Relaxed structures: Fm-3m NaF(100) on Fm-3m CsF(100)

9 cells of NaF(100) on 5 of CsF(100), with [01-1] along [01-3]; the film is strained by −2.4% and −2.4% in the plane and +1.1% along its normal. The learned potential PET-MAD placed the film on the substrate, for up to three pairs of terminations. DFT then relaxed up to 6 Å on each side of the interface, with the rest of the substrate held and the rest of the film rigid, and the same atoms of each slab alone.

The interface (35 Cs, 107 F and 72 Na atoms), relaxed in r2SCAN+rVV10:
214
Lattice="4.2077 8.4155 0 -8.4155 4.2077 0 0 0 50.4" pbc="T T F"
Cs -0.002 0.002 6.648
Cs -4.21 4.209 6.648
Cs -0.002 4.209 6.648
Cs -4.21 8.417 6.648
Cs -0.002 8.417 6.648
F -2.109 2.104 6.759
F -6.317 6.312 6.759
F -2.109 6.312 6.759
F 2.099 6.312 6.759
F -2.109 10.52 6.759
F -0.001 0.008 9.592
F -4.209 4.216 9.592
F -0.001 4.216 9.592
F -4.209 8.424 9.592
F -0.001 8.424 9.592
Cs -2.097 2.112 9.662
Cs -6.305 6.32 9.662
Cs -2.097 6.32 9.662
Cs 2.111 6.32 9.662
Cs -2.097 10.527 9.662
Cs 0 0 12.651
F -2.104 2.104 12.651
Cs -4.208 4.208 12.651
Cs 0 4.208 12.651
F -6.312 6.312 12.651
F -2.104 6.312 12.651
F 2.104 6.312 12.651
Cs -4.208 8.415 12.651
Cs 0 8.415 12.651
F -2.104 10.519 12.651
F 0 0 15.626
Cs -2.104 2.104 15.626
F -4.208 4.208 15.626
F 0 4.208 15.626
Cs -6.312 6.312 15.626
Cs -2.104 6.312 15.626
Cs 2.104 6.312 15.626
F -4.208 8.415 15.626
F 0 8.415 15.626
Cs -2.104 10.519 15.626
Cs 0 0 18.602
F -2.104 2.104 18.602
Cs -4.208 4.208 18.602
Cs 0 4.208 18.602
F -6.312 6.312 18.602
F -2.104 6.312 18.602
F 2.104 6.312 18.602
Cs -4.208 8.415 18.602
Cs 0 8.415 18.602
F -2.104 10.519 18.602
Cs 2.101 6.305 21.529
F -0.009 0.011 21.574
F -0.03 4.202 21.638
Cs -6.311 6.307 21.579
F -4.189 8.399 21.558
F -0.002 8.418 21.633
Cs -2.097 10.523 21.566
Cs -2.1 2.091 21.667
F -4.176 4.213 21.668
Cs -2.099 6.321 21.66
F 2.099 6.384 24.391
F -6.349 6.294 24.501
Cs -4.277 8.443 24.502
F -2.077 10.403 24.477
Cs -4.155 12.562 24.53
Cs -4.244 4.182 24.638
Cs 0.043 4.255 24.604
Cs 0.018 8.407 24.629
F -1.96 2.122 24.804
F -2.246 6.353 24.812
Na -1.549 2.254 27.129
Na -2.787 6.471 27.182
F 0.58 3.019 27.508
F -2.176 4.359 27.516
F -4.916 5.765 27.535
F -0.722 7.239 27.547
F -3.603 8.582 27.483
F 3.464 8.588 27.494
F 0.582 9.962 27.543
Na -7.052 5.158 27.57
F 2.032 5.748 27.645
Na -5.703 7.843 27.614
Na -1.529 9.344 27.556
Na -4.282 10.688 27.627
F -2.188 11.461 27.618
Na -0.098 5.121 27.728
Na 1.383 7.87 27.658
Na -4.265 3.658 27.768
Na -3.578 8.568 29.85
F -1.489 2.282 29.878
Na 0.593 2.982 29.868
Na -2.173 4.381 29.866
F -7.068 5.11 29.871
F -0.074 5.102 29.936
Na -4.948 5.796 29.879
Na 2.037 5.779 29.938
F -2.859 6.485 29.858
Na -0.788 7.213 29.878
F -5.695 7.879 29.885
F 1.343 7.885 29.906
Na 3.444 8.623 29.859
F -1.486 9.316 29.869
Na 0.639 9.987 29.884
F -4.281 10.697 29.893
Na -2.188 11.415 29.922
F -4.28 3.678 29.956
Na -1.478 2.287 32.19
F 0.627 2.989 32.197
Na -4.276 3.687 32.222
F -2.175 4.39 32.204
Na -7.082 5.098 32.195
Na -0.077 5.093 32.215
F -4.977 5.793 32.2
F 2.035 5.789 32.219
Na -2.872 6.492 32.185
F -0.772 7.202 32.199
Na -5.685 7.89 32.2
Na 1.335 7.897 32.206
F -3.58 8.595 32.185
F 3.442 8.598 32.191
Na -1.478 9.301 32.195
F 0.627 9.994 32.205
Na -4.279 10.7 32.204
F -2.179 11.406 32.212
F -1.474 2.287 34.513
Na 0.63 2.988 34.513
F -4.279 3.689 34.513
Na -2.175 4.39 34.513
F -7.085 5.092 34.513
F -0.071 5.092 34.513
Na -4.981 5.793 34.513
Na 2.032 5.793 34.513
F -2.877 6.494 34.513
Na -0.773 7.196 34.513
F -5.682 7.897 34.513
F 1.331 7.897 34.513
Na -3.578 8.598 34.513
Na 3.435 8.598 34.513
F -1.474 9.299 34.513
Na 0.63 10.001 34.513
F -4.279 10.702 34.513
Na -2.175 11.403 34.513
Na -1.474 2.287 36.809
F 0.63 2.988 36.809
Na -4.279 3.689 36.809
F -2.175 4.39 36.809
Na -7.085 5.092 36.809
Na -0.071 5.092 36.809
F -4.981 5.793 36.809
F 2.032 5.793 36.809
Na -2.877 6.494 36.809
F -0.773 7.196 36.809
Na -5.682 7.897 36.809
Na 1.331 7.897 36.809
F -3.578 8.598 36.809
F 3.435 8.598 36.809
Na -1.474 9.299 36.809
F 0.63 10.001 36.809
Na -4.279 10.702 36.809
F -2.175 11.403 36.809
F -1.474 2.287 39.106
Na 0.63 2.988 39.106
F -4.279 3.689 39.106
Na -2.175 4.39 39.106
F -7.085 5.092 39.106
F -0.071 5.092 39.106
Na -4.981 5.793 39.106
Na 2.032 5.793 39.106
F -2.877 6.494 39.106
Na -0.773 7.196 39.106
F -5.682 7.897 39.106
F 1.331 7.897 39.106
Na -3.578 8.598 39.106
Na 3.435 8.598 39.106
F -1.474 9.299 39.106
Na 0.63 10.001 39.106
F -4.279 10.702 39.106
Na -2.175 11.403 39.106
Na -1.469 2.29 41.419
F 0.637 2.992 41.411
Na -4.274 3.693 41.419
F -2.169 4.395 41.411
Na -7.079 5.095 41.419
Na -0.066 5.095 41.419
F -4.974 5.797 41.411
F 2.039 5.797 41.411
Na -2.871 6.498 41.419
F -0.766 7.2 41.411
Na -5.676 7.901 41.419
Na 1.337 7.9 41.419
F -3.571 8.602 41.411
F 3.442 8.602 41.411
Na -1.469 9.303 41.419
F 0.636 10.005 41.411
Na -4.274 10.706 41.419
F -2.169 11.408 41.411
Na 0.629 2.986 43.711
Na -2.176 4.389 43.711
Na -4.981 5.791 43.711
Na 2.032 5.791 43.711
Na -0.773 7.194 43.711
Na -3.578 8.596 43.711
Na 3.435 8.596 43.711
Na 0.629 9.999 43.711
Na -2.176 11.402 43.711
F -1.474 2.285 43.75
F -4.279 3.688 43.75
F -7.084 5.091 43.75
F -0.071 5.091 43.75
F -2.876 6.493 43.75
F -5.681 7.896 43.75
F 1.331 7.896 43.75
F -1.474 9.298 43.75
F -4.279 10.701 43.75

The strained slab of Fm-3m NaF(100) alone (72 F and 72 Na atoms), relaxed in r2SCAN+rVV10:
144
Lattice="4.2077 8.4155 0 -8.4155 4.2077 0 0 0 30.24" pbc="T T F"
F 0.628 2.987 7.041
F -2.177 4.39 7.042
F -4.982 5.793 7.041
F 2.031 5.793 7.041
F -0.774 7.195 7.041
F -3.579 8.598 7.038
F 3.433 8.598 7.039
F 0.628 10.001 7.041
F -2.177 11.403 7.041
Na -1.476 2.287 7.054
Na -4.281 3.689 7.061
Na -7.086 5.091 7.057
Na -0.072 5.091 7.061
Na -2.878 6.493 7.055
Na -5.683 7.897 7.056
Na 1.328 7.896 7.058
Na -1.475 9.299 7.056
Na -4.281 10.702 7.054
F -1.475 2.287 9.361
Na 0.629 2.988 9.357
F -4.281 3.69 9.363
Na -2.177 4.391 9.356
F -7.086 5.092 9.361
F -0.072 5.092 9.363
Na -4.983 5.794 9.358
Na 2.031 5.794 9.361
F -2.878 6.495 9.361
Na -0.775 7.196 9.358
F -5.683 7.897 9.362
F 1.329 7.897 9.362
Na -3.58 8.599 9.355
Na 3.433 8.598 9.355
F -1.476 9.3 9.361
Na 0.628 10.002 9.357
F -4.281 10.703 9.361
Na -2.177 11.403 9.36
Na -1.475 2.288 11.67
F 0.629 2.989 11.671
Na -4.28 3.69 11.673
F -2.176 4.392 11.67
Na -7.086 5.093 11.671
Na -0.073 5.092 11.673
F -4.981 5.794 11.671
F 2.032 5.794 11.672
Na -2.878 6.496 11.67
F -0.773 7.197 11.671
Na -5.683 7.898 11.671
Na 1.33 7.898 11.672
F -3.579 8.599 11.671
F 3.434 8.599 11.671
Na -1.475 9.3 11.671
F 0.629 10.002 11.671
Na -4.28 10.703 11.671
F -2.176 11.404 11.672
F -1.474 2.288 13.98
Na 0.63 2.99 13.98
F -4.279 3.691 13.98
Na -2.175 4.392 13.98
F -7.084 5.093 13.98
F -0.071 5.093 13.98
Na -4.981 5.795 13.98
Na 2.032 5.795 13.98
F -2.877 6.496 13.98
Na -0.773 7.197 13.98
F -5.682 7.899 13.98
F 1.331 7.899 13.98
Na -3.578 8.6 13.98
Na 3.435 8.6 13.98
F -1.474 9.301 13.98
Na 0.63 10.003 13.98
F -4.279 10.704 13.98
Na -2.175 11.405 13.98
Na -1.474 2.288 16.277
F 0.63 2.99 16.277
Na -4.279 3.691 16.277
F -2.175 4.392 16.277
Na -7.084 5.093 16.277
Na -0.071 5.093 16.277
F -4.981 5.795 16.277
F 2.032 5.795 16.277
Na -2.877 6.496 16.277
F -0.773 7.197 16.277
Na -5.682 7.899 16.277
Na 1.331 7.899 16.277
F -3.578 8.6 16.277
F 3.435 8.6 16.277
Na -1.474 9.301 16.277
F 0.63 10.003 16.277
Na -4.279 10.704 16.277
F -2.175 11.405 16.277
F -1.474 2.288 18.574
Na 0.63 2.99 18.574
F -4.279 3.691 18.574
Na -2.175 4.392 18.574
F -7.084 5.093 18.574
F -0.071 5.093 18.574
Na -4.981 5.795 18.574
Na 2.032 5.795 18.574
F -2.877 6.496 18.574
Na -0.773 7.197 18.574
F -5.682 7.899 18.574
F 1.331 7.899 18.574
Na -3.578 8.6 18.574
Na 3.435 8.6 18.574
F -1.474 9.301 18.574
Na 0.63 10.003 18.574
F -4.279 10.704 18.574
Na -2.175 11.405 18.574
Na -1.469 2.292 20.887
F 0.637 2.994 20.879
Na -4.274 3.695 20.887
F -2.169 4.396 20.879
Na -7.079 5.097 20.887
Na -0.066 5.097 20.887
F -4.974 5.799 20.879
F 2.039 5.799 20.879
Na -2.871 6.5 20.887
F -0.766 7.202 20.879
Na -5.676 7.902 20.887
Na 1.337 7.902 20.887
F -3.571 8.604 20.879
F 3.442 8.604 20.879
Na -1.469 9.305 20.887
F 0.637 10.007 20.879
Na -4.274 10.707 20.887
F -2.168 11.409 20.879
F -1.474 2.287 23.218
Na 0.629 2.988 23.178
F -4.279 3.69 23.218
Na -2.176 4.39 23.178
F -7.084 5.092 23.218
F -0.071 5.093 23.218
Na -4.981 5.793 23.178
Na 2.032 5.793 23.178
F -2.876 6.495 23.218
Na -0.773 7.196 23.178
F -5.681 7.898 23.218
F 1.331 7.898 23.218
Na -3.578 8.598 23.178
Na 3.435 8.598 23.178
F -1.474 9.3 23.218
Na 0.629 10.001 23.178
F -4.279 10.703 23.218
Na -2.176 11.403 23.178
